Relaxed surfaces of Sc7SiS5 (Cmcm)

Miller indices refer to the conventional cell with roughly a = 3.7 Å, b = 12.1 Å, c = 21.6 Å. A slab's termination, or an adsorbate's site, needn't be the most stable one. Unless it was free, the lattice is the bulk crystal's, which may come from another functional.

A (131) slab (40 S, 56 Sc and 8 Si atoms), relaxed in r2SCAN with the first 40 atoms held:
104
Lattice="8.1929 0 0 2.4986 21.7126 0 0 0 26.9799" pbc="T T F"
Sc 8.043 7.25 11.362
Sc 7.242 13.672 11.431
S 6.443 19.081 11.375
Sc 4.042 18.082 11.554
S 9.713 17.507 11.676
S 5.642 8.173 11.784
Sc 7.242 16.718 11.816
Si 4.927 15.147 12.003
Sc 3.176 8.897 12.121
Sc 2.249 15.141 12.051
S 8.89 9.663 12.45
Sc 7.338 4.184 12.849
Sc 6.41 10.428 12.78
Si 4.659 4.178 12.897
Sc 2.345 2.607 13.084
S 3.945 11.152 13.116
S 8.066 1.818 13.225
Sc 5.545 1.243 13.346
S 3.144 0.244 13.525
Sc 2.345 5.653 13.469
Sc 1.543 12.075 13.538
Sc 3.176 21.172 13.671
S 8.066 6.383 13.801
S 7.215 12.602 13.799
S 8.89 20.349 13.8
Sc 6.41 19.525 13.929
Sc 5.545 6.909 14.062
Sc 4.743 13.331 14.131
S 3.945 18.74 14.075
Sc 9.736 17.741 14.254
S 7.215 17.166 14.375
S 3.144 7.832 14.483
Sc 4.743 16.377 14.515
Si 2.429 14.806 14.703
Sc 8.871 8.556 14.82
Sc 7.943 14.8 14.751
S 6.391 9.322 15.15
Sc 4.839 3.843 15.549
Sc 3.912 10.087 15.479
Si 2.161 3.837 15.597
Si 1.416 4.895 7.465
S 4.833 2.477 7.645
Sc 4.054 4.844 7.712
Sc 7.335 3.304 7.885
S 8.133 0.899 7.962
Sc 2.341 1.896 8.13
S 4.824 7.155 8.241
Sc 7.322 6.284 8.268
S 5.696 21.031 8.307
Sc 5.657 0.221 8.446
S 8.956 19.465 8.562
Sc 3.247 20.291 8.724
Sc 2.322 7.575 8.84
S 4.028 17.821 8.769
S 8.115 8.591 8.93
Sc 6.539 18.501 8.977
Si 7.497 15.876 9.22
Sc 9.753 17.182 9.242
Sc 5.644 9.177 9.545
Sc 4.952 15.564 9.451
S 3.169 10.049 9.648
Sc 1.661 4.527 10.149
Sc 8.892 10.67 10.226
Si 7.156 4.511 10.26
S 6.421 11.528 10.307
Sc 4.832 2.954 10.356
Sc 8.031 1.619 10.613
S 2.369 2.15 10.582
Sc 4.825 6.008 10.75
S 5.642 0.607 10.879
Sc 3.974 12.303 10.902
S 1.497 12.943 11.022
Sc 5.682 21.511 10.982
S 3.194 20.704 11.137
S 2.365 6.722 11.154
Sc 8.899 19.879 11.25
Sc 8.059 2.232 15.662
S 1.461 10.828 15.751
Sc 3.099 0.806 15.917
S 5.594 1.504 16.09
Sc 8.051 5.38 16.06
Sc 8.874 20.78 16.203
Sc 7.264 11.706 16.266
S 4.72 12.275 16.44
S 3.169 21.638 16.373
Sc 3.962 19.164 16.492
Sc 3.092 6.666 16.643
S 6.418 20.05 16.61
S 5.594 5.975 16.654
Sc 7.266 17.474 16.815
Sc 2.225 12.976 16.863
S 9.676 18.461 16.946
Sc 2.316 16.094 17.055
S 8.87 7.433 17.313
Sc 5.521 14.475 17.316
S 4.781 16.879 17.259
Sc 6.393 8.306 17.374
Si 8.161 14.7 17.454
S 3.896 8.889 17.905
Sc 1.416 9.84 18.011
Sc 4.69 11.203 18.641
S 7.156 10.367 18.704
Sc 8.097 12.666 19.131
S 2.315 11.858 19.315

A (011) slab (20 S, 28 Sc and 4 Si atoms), relaxed in r2SCAN:
52
Lattice="3.6942 0 0 0 24.6921 0 0 0 28.6865" pbc="T T F"
S 0 15.306 7.678
Sc 1.847 16.448 8.935
S 0 11.26 9.6
Sc 0 13.757 9.572
S 0 18.281 9.56
S 0 6.329 9.898
Sc 0 8.819 10.161
Sc 0 3.906 10.29
Sc 1.847 19.599 10.828
Si 1.847 14.711 11.238
Sc 1.847 11.644 11.415
S 0 21.28 11.573
Sc 1.847 6.178 11.782
S 1.847 8.918 11.765
Sc 0 16.825 11.755
Sc 0 1.159 11.942
Si 1.847 3.21 12.022
S 1.847 18.223 12.844
Sc 1.847 22.607 12.848
Sc 0 14.085 13.235
S 0 11.563 13.295
Sc 0 8.977 13.535
S 0 6.446 13.628
Sc 0 19.746 13.772
S 0 24.159 13.781
Sc 0 3.944 13.859
Sc 1.847 16.704 14.828
Sc 1.847 0.902 14.915
S 1.847 21.181 14.905
S 1.847 14.201 15.058
Sc 1.847 11.67 15.151
S 1.847 9.084 15.391
Sc 1.847 6.562 15.452
S 0 2.425 15.843
Sc 0 22.732 15.839
Si 0 17.437 16.664
Sc 1.847 19.489 16.745
Sc 1.847 3.823 16.931
S 0 11.73 16.921
Sc 0 14.47 16.905
S 1.847 24.059 17.114
Sc 0 9.004 17.272
Si 0 5.937 17.448
Sc 0 1.049 17.858
Sc 1.847 16.742 18.396
Sc 1.847 11.829 18.526
S 1.847 14.319 18.788
S 1.847 2.367 19.126
Sc 1.847 6.891 19.115
S 1.847 9.388 19.087
Sc 0 4.199 19.751
S 1.847 5.342 21.009

A (134) slab (50 S, 70 Sc and 10 Si atoms), relaxed in r2SCAN:
130
Lattice="8.1929 0 0 1.8017 24.135 0 0 0 28.3374" pbc="T T F"
Sc 2.873 8.953 7.794
S 8.748 9.609 7.913
Si 1.85 14.084 8.355
Sc 7.497 13.738 8.487
S 6.55 16.075 8.55
Sc 4.09 15.327 8.84
S 4.04 10.752 8.916
S 3.275 17.692 8.896
Sc 6.6 10.423 9.011
Sc 9.058 16.671 9.032
S 8.193 19.245 9.171
Sc 4.687 2.768 9.268
S 3.083 7.097 9.254
Sc 5.755 18.391 9.342
S 2.276 3.507 9.398
S 4.936 20.829 9.421
Sc 1.561 11.38 9.539
Sc 2.444 20.022 9.629
S 9.818 22.434 9.638
Sc 0.718 7.938 9.945
Sc 7.344 21.685 9.909
Sc 4.091 23.072 10.137
Sc 8.088 3.92 10.214
Si 4.627 0.385 10.31
S 6.416 8.294 10.33
Sc 7.264 0.544 10.454
S 5.651 4.713 10.475
Sc 4.716 12.43 10.735
Si 7.451 12.466 10.757
Sc 4.001 9.024 10.943
Sc 3.186 5.271 11.085
Sc 1.559 14.048 11.081
Sc 6.567 15.408 11.204
S 4.062 14.814 11.269
Sc 2.359 1.776 11.389
S 1.539 9.561 11.549
S 8.947 16.405 11.511
Sc 3.224 17.196 11.537
S 0.69 5.913 11.668
S 5.704 17.99 11.776
Sc 8.184 18.815 11.823
S 8.08 2.305 12.041
Sc 7.228 10.052 12.081
S 2.446 19.597 12.068
Sc 6.409 6.512 12.186
Sc 4.828 20.64 12.167
S 7.373 21.142 12.31
Sc 1.658 21.998 12.35
Sc 5.547 2.766 12.352
S 3.935 7.102 12.77
Si 4.003 23.471 12.807
Sc 6.719 23.508 12.783
S 3.142 3.504 13.054
Sc 2.282 11.279 13.14
Si 4.974 11.304 13.183
Sc 1.491 7.791 13.462
Sc 7.274 12.818 13.522
Sc 0.686 4.098 13.614
S 1.536 13.61 13.656
Sc 4.057 14.175 13.73
Sc 8.051 0.58 13.882
S 7.202 8.23 13.919
S 6.459 15.166 13.872
Sc 8.929 15.993 14.031
S 6.391 4.705 14.169
S 3.196 16.772 14.169
Sc 5.655 17.552 14.306
S 5.58 1.18 14.419
Sc 4.732 8.83 14.456
S 8.125 18.379 14.465
Sc 2.335 19.369 14.608
Sc 3.903 5.311 14.723
S 4.856 19.934 14.682
Sc 7.31 20.726 14.816
Sc 3.098 1.619 14.875
Si 9.61 22.241 15.154
Sc 4.109 22.266 15.198
S 1.447 5.906 15.284
Si 2.388 10.074 15.53
S 0.655 2.307 15.567
Sc 7.865 10.037 15.554
Sc 7.235 6.643 15.986
Sc 4.734 11.546 15.987
S 7.211 12.402 16.027
Sc 6.373 2.897 16.151
Sc 1.563 12.904 16.17
S 4.702 7.105 16.297
S 3.945 13.948 16.269
Sc 7.356 23.492 16.256
Sc 6.4 14.729 16.514
S 8.88 15.554 16.562
S 3.9 3.497 16.669
Sc 3.167 16.349 16.8
S 5.637 17.14 16.827
S 4.853 23.983 16.788
Sc 2.23 7.633 16.948
Sc 8.017 18.137 17.133
S 2.329 18.731 17.068
Sc 1.404 4.139 17.252
Sc 4.832 19.497 17.257
Sc 0.589 0.385 17.395
Sc 1.676 21.114 17.602
Si 7.133 21.079 17.58
S 7.132 4.696 17.863
Sc 5.518 8.865 17.883
S 6.366 1.115 18.008
Si 8.156 9.025 18.028
Sc 4.694 5.49 18.123
Sc 2.301 10.473 18.2
Sc 3.871 1.472 18.392
Sc 7.24 11.86 18.428
S 4.766 11.111 18.7
Sc 3.947 13.522 18.708
Sc 4.83 22.165 18.798
S 2.314 5.903 18.939
S 1.456 12.715 18.917
Sc 8.829 15.153 18.996
S 1.506 2.313 19.083
Sc 8.095 6.642 19.069
S 6.391 14.299 19.167
Sc 5.526 16.874 19.305
Sc 7.984 23.121 19.326
S 3.116 15.853 19.441
S 2.351 22.793 19.422
Sc 2.301 18.217 19.497
S 8.034 17.469 19.787
Sc 7.087 19.806 19.85
Si 4.541 19.461 19.982
S 5.836 23.935 20.424
Sc 1.716 0.456 20.543
